Relaxed crystal structures

Ag2MnGeS4 (I-4), relaxed in r2SCAN:
{"group": "I-4", "cell": {"a": 5.736, "c": 10.734}, "sites": [["Ag", "2a", 0, 0, 0], ["Ag", "2c", 0, 0.5, 0.25], ["Mn", "2b", 0, 0, 0.5], ["Ge", "2d", 0, 0.5, 0.75], ["S", "8g", 0.2147, 0.2654, 0.6301]]}

AgMn2GaS4 (Pmn21), relaxed in r2SCAN:
{"group": "Pmn2_1", "cell": {"a": 7.938, "b": 6.71, "c": 6.462}, "sites": [["Mn", "4b", 0.2511, 0.3294, 0], ["Ag", "2a", 0, 0.8416, 0.0043], ["Ga", "2a", 0, 0.1777, 0.4975], ["S", "4b", 0.2335, 0.334, 0.3717], ["S", "2a", 0, 0.8513, 0.3977], ["S", "2a", 0, 0.1941, 0.8514]]}

MnAgAs (P63mc), relaxed in r2SCAN:
{"group": "P6_3mc", "cell": {"a": 4.36, "c": 6.776}, "sites": [["Ag", "2a", 0, 0, 0.16], ["Mn", "2b", "1/3", "2/3", 0.4057], ["As", "2b", "1/3", "2/3", 0.0221]]}

Sr2Mn2AgAs3 (P3m1), relaxed in r2SCAN:
{"group": "P3m1", "cell": {"a": 4.396, "c": 11.559}, "sites": [["Ag", "1b", "1/3", "2/3", 0], ["As", "1c", "2/3", "1/3", 0.006], ["Sr", "1a", 0, 0, 0.1891], ["Sr", "1a", 0, 0, 0.8139], ["As", "1b", "1/3", "2/3", 0.3574], ["As", "1c", "2/3", "1/3", 0.6426], ["Mn", "1b", "1/3", "2/3", 0.5751], ["Mn", "1c", "2/3", "1/3", 0.4252]]}

Li4Mn2AgAs3 (Imm2), relaxed in r2SCAN:
{"group": "Imm2", "cell": {"a": 4.244, "b": 4.242, "c": 18.912}, "sites": [["As", "2a", 0, 0, 0], ["As", "2a", 0, 0, 0.6805], ["As", "2a", 0, 0, 0.3326], ["Li", "2a", 0, 0, 0.5034], ["Ag", "2b", 0, 0.5, 0.0899], ["Li", "2b", 0, 0.5, 0.5936], ["Mn", "2b", 0, 0.5, 0.2555], ["Mn", "2b", 0, 0.5, 0.756], ["Li", "2b", 0, 0.5, 0.4144], ["Li", "2b", 0, 0.5, 0.914]]}

Li4Mn2AgAs3 (Imm2), relaxed in HSE06:
{"group": "Imm2", "cell": {"a": 4.29, "b": 4.291, "c": 18.899}, "sites": [["As", "2a", 0, 0, 0], ["As", "2a", 0, 0, 0.6791], ["As", "2a", 0, 0, 0.3353], ["Li", "2a", 0, 0, 0.503], ["Ag", "2b", 0, 0.5, 0.089], ["Li", "2b", 0, 0.5, 0.5926], ["Mn", "2b", 0, 0.5, 0.2561], ["Mn", "2b", 0, 0.5, 0.7565], ["Li", "2b", 0, 0.5, 0.4161], ["Li", "2b", 0, 0.5, 0.9157]]}

Li4Mn2AgSb3 (Imm2), relaxed in r2SCAN:
{"group": "Imm2", "cell": {"a": 4.521, "b": 4.545, "c": 20.141}, "sites": [["Sb", "2a", 0, 0, 0], ["Sb", "2a", 0, 0, 0.6747], ["Sb", "2a", 0, 0, 0.3309], ["Li", "2a", 0, 0, 0.5056], ["Ag", "2b", 0, 0.5, 0.0859], ["Li", "2b", 0, 0.5, 0.5907], ["Mn", "2b", 0, 0.5, 0.2526], ["Mn", "2b", 0, 0.5, 0.7523], ["Li", "2b", 0, 0.5, 0.4142], ["Li", "2b", 0, 0.5, 0.9135]]}

Li4Mn2AgAs3 (Pmm2), relaxed in r2SCAN:
{"group": "Pmm2", "cell": {"a": 4.248, "b": 4.252, "c": 18.924}, "sites": [["As", "1a", 0, 0, 0], ["Li", "1d", 0.5, 0.5, 0.0061], ["Ag", "1b", 0, 0.5, 0.0909], ["Li", "1c", 0.5, 0, 0.0903], ["As", "1d", 0.5, 0.5, 0.1807], ["Li", "1a", 0, 0, 0.1782], ["Ag", "1c", 0.5, 0, 0.2683], ["Li", "1b", 0, 0.5, 0.2731], ["As", "1a", 0, 0, 0.3589], ["Mn", "1b", 0, 0.5, 0.4346], ["Mn", "1c", 0.5, 0, 0.4341], ["As", "1d", 0.5, 0.5, 0.5108], ["Li", "1b", 0, 0.5, 0.5949], ["Li", "1c", 0.5, 0, 0.5948], ["As", "1a", 0, 0, 0.6802], ["Mn", "1b", 0, 0.5, 0.7564], ["Mn", "1c", 0.5, 0, 0.7565], ["As", "1d", 0.5, 0.5, 0.8333], ["Li", "1b", 0, 0.5, 0.9153], ["Li", "1c", 0.5, 0, 0.9154]]}
